Relaxed structures: P21/c As2Se3(010) on Ama2 Sr2SnS4(010)

3 cells of As2Se3(010) on 2 of Sr2SnS4(010), with [001] along [101]; the film is strained by −2.5% and −4.8% in the plane and +2.1% along its normal. The learned potential PET-MAD placed the film on the substrate, for up to three pairs of terminations. DFT then relaxed up to 6 Å on each side of the interface, with the rest of the substrate held and the rest of the film rigid, and the same atoms of each slab alone.

The interface (60 As, 64 S, 90 Se, 16 Sn and 32 Sr atoms), relaxed in r2SCAN+rVV10:
262
Lattice="7.2748 9.9942 0 -7.2748 9.9942 0 0 0 60.48" pbc="T T F"
Sr -7.066 10.104 7.804
Sr 0.208 10.104 7.804
S -1.4 2.491 7.921
S 1.167 7.399 7.851
S -1.4 12.485 7.921
S 1.167 17.393 7.851
Sr -3.578 7.238 9.331
Sr 3.696 7.238 9.331
S -4.823 10.707 9.52
S 2.452 10.707 9.52
Sn -3.173 12.496 9.497
Sn 4.101 12.496 9.497
S 2.704 4.449 9.557
S 2.704 14.443 9.557
Sn 0.107 7.332 10.024
S -1.412 9.205 9.964
S 5.862 9.205 9.964
Sn 0.107 17.326 10.024
S -1.305 5.468 10.265
S -1.305 15.463 10.265
Sr 0.353 2.994 10.442
Sr 0.353 12.988 10.442
S 1.844 7.452 11.705
S -2.18 12.347 11.706
S 5.095 12.347 11.706
S 1.844 17.446 11.705
Sr -3.494 4.912 12.449
Sr -3.698 9.965 12.366
Sr 3.577 9.965 12.366
Sr -3.494 14.906 12.449
S -5.37 12.493 13.018
S 1.905 12.493 13.018
S -2.293 7.496 13.105
S 4.982 7.496 13.105
Sr 0.284 7.496 14.35
Sr 0.284 17.49 14.35
Sn 0.196 2.499 14.69
S -1.201 4.449 14.72
S -1.201 10.543 14.72
S 6.074 10.543 14.72
Sn 0.196 12.493 14.69
S -1.201 14.443 14.72
S 2.436 5.546 15.213
Sn -3.441 7.496 15.243
Sn 3.834 7.496 15.243
S -4.838 9.446 15.213
S 2.436 9.446 15.213
S 2.436 15.54 15.213
Sr -3.353 12.493 15.582
Sr 3.922 12.493 15.582
S 1.344 2.499 16.827
S 1.344 12.493 16.827
S -1.733 7.496 16.915
S -1.733 17.49 16.915
Sr -0.005 4.997 17.548
Sr -0.005 9.994 17.548
Sr 7.27 9.994 17.548
Sr -0.005 14.991 17.548
S -1.733 2.499 18.181
S -1.733 12.493 18.181
S 1.344 7.496 18.269
S 1.344 17.49 18.269
Sr -3.353 7.496 19.513
Sr 3.922 7.496 19.513
S 2.436 4.449 19.883
S -4.838 10.543 19.883
S 2.436 10.543 19.883
Sn -3.441 12.493 19.853
Sn 3.834 12.493 19.853
S 2.436 14.443 19.883
S -1.201 5.546 20.376
Sn 0.196 7.496 20.406
S -1.201 9.446 20.376
S 6.074 9.446 20.376
S -1.201 15.54 20.376
Sn 0.196 17.49 20.406
Sr 0.284 2.499 20.746
Sr 0.284 12.493 20.746
S -2.293 12.493 21.991
S 4.982 12.493 21.991
S -5.37 7.496 22.078
S 1.904 7.496 22.078
Sr 3.549 4.959 22.728
Sr -3.538 9.934 22.654
Sr 3.754 9.929 22.672
Sr 3.574 14.951 22.731
S -2.217 7.378 23.327
S -5.421 12.427 23.33
S 5.046 7.358 23.448
S 1.846 12.451 23.46
Sr 0.318 7.945 24.643
Sr 0.33 17.884 24.691
Sn 0.069 2.311 24.943
S 5.917 10.422 24.862
S -1.298 10.487 24.901
S -1.432 4.199 25.045
Sn 0.082 12.38 25.11
S -1.385 14.265 25.257
Sn -3.236 7.464 25.525
S -4.615 9.428 25.549
S 2.404 5.672 25.556
Sn 3.99 7.495 25.619
S 2.388 15.658 25.582
S 2.625 9.461 25.667
Sr -3.541 12.244 25.84
Sr 3.731 12.274 25.842
S -1.421 7.443 27.038
S 1.157 2.333 27.073
S 1.181 12.416 27.33
S -1.55 17.473 27.281
Sr 0.139 5.012 27.358
Sr 0.172 15.141 27.602
Se -4.106 6.266 29.035
Se -6.611 9.746 29.021
Se -2.199 12.518 29.126
Se -1.694 2.982 29.169
Se 2.543 5.956 29.318
Se 0.111 9.203 29.299
As 5.092 10.699 29.93
As 2.748 14.027 29.912
As 0.163 17.573 29.917
As 0.074 12.07 29.984
As -2.424 15.697 30.014
As 2.378 8.978 30.102
Se -3.145 9.38 30.12
Se 1.775 2.776 30.263
Se -0.661 6.037 30.308
Se 0.532 14.324 30.896
As -3.703 7.267 31.184
Se 5.347 7.771 31.162
As -6.024 10.589 31.195
Se 2.968 11.072 31.171
As -3.332 12.424 31.279
As -1.257 3.895 31.354
As -1.079 9.123 31.403
As 1.483 5.766 31.471
Se 6.246 10.859 32.018
Se 1.334 17.545 32.006
Se 3.758 14.247 32.079
Se -2.811 14.64 32.145
Se 1.952 8.009 32.266
Se -0.551 11.318 32.256
Se 1.167 2.845 34.099
Se -1.258 6.176 34.099
Se -3.683 9.508 34.099
Se 4.105 9.882 34.427
Se 1.68 13.214 34.427
Se -0.745 16.545 34.427
As 1.682 5.034 35.015
As -0.743 8.366 35.015
As -3.168 11.697 35.015
Se 4.97 13.052 35.222
Se 2.545 16.383 35.222
Se 0.12 19.715 35.222
As 4.292 6.862 35.258
As 1.867 10.193 35.258
As -0.557 13.525 35.258
As 0.653 1.87 36.239
As -1.772 5.202 36.239
As -4.197 8.533 36.239
Se 1.329 8.056 36.285
Se -1.096 11.388 36.285
Se -3.521 14.719 36.285
As 5.321 10.027 36.489
As 2.896 13.359 36.489
As 0.471 16.69 36.489
Se 0.464 4.886 37.074
Se -1.961 8.217 37.074
Se -4.386 11.548 37.074
Se 4.797 7.841 37.399
Se 2.373 11.173 37.399
Se -0.052 14.504 37.399
Se -1.821 2.994 39.195
Se -4.246 6.325 39.195
Se -6.671 9.657 39.195
Se 2.525 5.961 39.518
Se 0.1 9.293 39.518
Se -2.325 12.624 39.518
As 4.947 10.799 40.114
As 2.522 14.13 40.114
As 0.097 17.462 40.114
Se 1.658 2.79 40.306
Se -0.767 6.121 40.306
Se -3.192 9.453 40.306
As 2.335 8.976 40.36
As -0.09 12.307 40.36
As -2.515 15.638 40.36
As -1.305 3.982 41.331
As -3.73 7.313 41.331
As -6.154 10.645 41.331
Se 5.299 7.783 41.38
Se 2.875 11.115 41.38
Se 0.45 14.446 41.38
As 1.306 5.805 41.574
As -1.119 9.136 41.574
As -3.544 12.468 41.574
Se 6.163 10.958 42.172
Se 3.738 14.29 42.172
Se 1.313 17.621 42.172
Se 1.814 7.993 42.497
Se -0.61 11.324 42.497
Se -3.035 14.656 42.497
Se 1.167 2.845 44.287
Se -1.258 6.176 44.287
Se -3.683 9.508 44.287
Se 4.105 9.882 44.615
Se 1.68 13.214 44.615
Se -0.745 16.545 44.615
As 1.682 5.034 45.202
As -0.743 8.366 45.202
As -3.168 11.697 45.202
As 4.292 6.862 45.446
As 1.867 10.193 45.446
Se 4.97 13.052 45.409
As -0.557 13.525 45.446
Se 2.545 16.383 45.409
Se 0.12 19.715 45.409
As 0.653 1.87 46.427
As -1.772 5.202 46.427
As -4.197 8.533 46.427
Se 1.329 8.056 46.473
Se -1.096 11.388 46.473
Se -3.521 14.719 46.473
As 5.321 10.027 46.676
As 2.896 13.359 46.676
As 0.471 16.69 46.676
Se 0.464 4.886 47.262
Se -1.961 8.217 47.262
Se -4.386 11.548 47.262
Se 4.797 7.841 47.587
Se 2.373 11.173 47.587
Se -0.052 14.504 47.587
Se -1.793 2.864 49.451
Se -4.218 6.195 49.451
Se -6.643 9.526 49.451
Se 2.558 5.811 49.681
Se 0.133 9.142 49.681
Se -2.292 12.474 49.681
As 4.985 10.664 50.39
As 2.56 13.996 50.39
As 0.135 17.327 50.39
Se 1.678 2.653 50.524
Se -0.747 5.984 50.524
Se -3.172 9.316 50.524
As 2.373 8.844 50.55
As -0.052 12.175 50.55
As -2.477 15.507 50.55
As -1.276 3.86 51.564
As -3.701 7.191 51.564
Se 5.322 7.646 51.596
As -6.126 10.523 51.564
Se 2.897 10.978 51.596
Se 0.472 14.309 51.596
As 1.363 5.673 51.742
As -1.062 9.005 51.742
As -3.486 12.336 51.742
Se 6.188 10.818 52.451
Se 3.763 14.149 52.451
Se 1.338 17.481 52.451
Se 1.84 7.868 52.657
Se -0.585 11.2 52.657
Se -3.01 14.531 52.657

The strained slab of P21/c As2Se3(010) alone (60 As and 90 Se atoms), relaxed in r2SCAN+rVV10:
150
Lattice="7.2748 9.9942 0 -7.2748 9.9942 0 0 0 38.4" pbc="T T F"
Se -1.753 2.996 7.409
Se -4.178 6.327 7.409
Se -6.603 9.659 7.409
Se 2.541 5.909 7.615
Se 0.116 9.24 7.614
Se -2.309 12.572 7.615
As 5.004 10.798 8.286
As 2.579 14.13 8.286
As 0.154 17.461 8.286
Se 1.695 2.745 8.451
Se -0.731 6.076 8.45
As 2.368 8.976 8.479
Se -3.156 9.408 8.451
As -0.057 12.307 8.479
As -2.482 15.639 8.479
As -1.256 3.962 9.532
As -3.681 7.293 9.532
Se 5.334 7.755 9.537
As -6.106 10.624 9.533
Se 2.909 11.087 9.537
Se 0.484 14.418 9.537
As 1.344 5.784 9.677
As -1.08 9.116 9.677
As -3.505 12.447 9.677
Se 6.19 10.917 10.355
Se 3.765 14.248 10.355
Se 1.34 17.58 10.355
Se 1.874 7.983 10.592
Se -0.551 11.314 10.592
Se -2.976 14.646 10.592
Se 1.154 2.975 12.452
Se -1.271 6.306 12.452
Se -3.696 9.638 12.452
Se 4.092 10.012 12.78
Se 1.667 13.344 12.78
Se -0.758 16.675 12.78
As 1.669 5.164 13.367
As -0.756 8.496 13.367
As -3.181 11.827 13.367
Se -2.318 3.188 13.574
Se -4.743 6.519 13.574
As 4.279 6.992 13.611
Se -7.168 9.85 13.574
As 1.854 10.323 13.611
As -0.571 13.654 13.611
As 0.639 2 14.592
As -1.785 5.331 14.592
Se 1.316 8.186 14.638
As -4.21 8.663 14.592
Se -1.109 11.518 14.638
Se -3.534 14.849 14.638
As 5.308 10.157 14.841
As 2.883 13.489 14.841
As 0.458 16.82 14.841
Se 0.45 5.015 15.427
Se -1.974 8.347 15.427
Se -4.399 11.678 15.427
Se 4.784 7.971 15.752
Se 2.359 11.303 15.752
Se -0.066 14.634 15.752
Se -1.834 3.124 17.548
Se -4.259 6.455 17.548
Se -6.684 9.787 17.548
Se 2.512 6.091 17.871
Se 0.087 9.423 17.871
Se -2.338 12.754 17.871
As 4.934 10.929 18.466
As 2.509 14.26 18.466
As 0.084 17.592 18.466
Se 1.644 2.92 18.658
Se -0.78 6.251 18.658
As 2.321 9.105 18.713
Se -3.205 9.582 18.658
As -0.103 12.437 18.713
As -2.528 15.768 18.713
As -1.318 4.112 19.684
As -3.743 7.443 19.684
Se 5.286 7.913 19.732
As -6.168 10.774 19.684
Se 2.861 11.245 19.732
Se 0.436 14.576 19.732
As 1.292 5.935 19.927
As -1.132 9.266 19.927
As -3.557 12.598 19.927
Se 6.15 11.088 20.524
Se 3.725 14.419 20.524
Se 1.3 17.751 20.524
Se 1.801 8.123 20.849
Se -0.624 11.454 20.849
Se -3.049 14.786 20.849
Se 1.154 2.975 22.639
Se -1.271 6.306 22.639
Se -3.696 9.638 22.639
Se 4.092 10.012 22.967
Se 1.667 13.344 22.967
Se -0.758 16.675 22.967
As 1.669 5.164 23.555
As -0.756 8.496 23.555
As -3.181 11.827 23.555
Se -2.318 3.188 23.762
Se -4.743 6.519 23.762
As 4.279 6.992 23.798
Se -7.168 9.85 23.762
As 1.854 10.323 23.798
As -0.571 13.654 23.798
As 0.639 2 24.779
As -1.785 5.331 24.779
Se 1.316 8.186 24.825
As -4.21 8.663 24.779
Se -1.109 11.518 24.825
Se -3.534 14.849 24.825
As 5.308 10.157 25.029
As 2.883 13.489 25.029
As 0.458 16.82 25.029
Se 0.45 5.015 25.614
Se -1.974 8.347 25.614
Se -4.399 11.678 25.614
Se 4.784 7.971 25.939
Se 2.359 11.303 25.939
Se -0.066 14.634 25.939
Se -1.806 2.993 27.804
Se -4.231 6.325 27.804
Se -6.656 9.656 27.804
Se 2.545 5.941 28.034
Se 0.12 9.272 28.034
Se -2.305 12.604 28.034
As 4.971 10.794 28.742
As 2.546 14.126 28.742
As 0.122 17.457 28.742
Se 1.665 2.783 28.877
Se -0.76 6.114 28.877
As 2.36 8.974 28.903
Se -3.185 9.446 28.877
As -0.065 12.305 28.903
As -2.49 15.637 28.903
As -1.29 3.99 29.916
As -3.715 7.321 29.916
Se 5.309 7.776 29.948
As -6.139 10.653 29.916
Se 2.884 11.107 29.948
Se 0.459 14.439 29.948
As 1.35 5.803 30.094
As -1.075 9.135 30.094
As -3.5 12.466 30.094
Se 6.175 10.948 30.804
Se 3.75 14.279 30.804
Se 1.325 17.611 30.804
Se 1.826 7.998 31.009
Se -0.598 11.329 31.009
Se -3.023 14.661 31.009
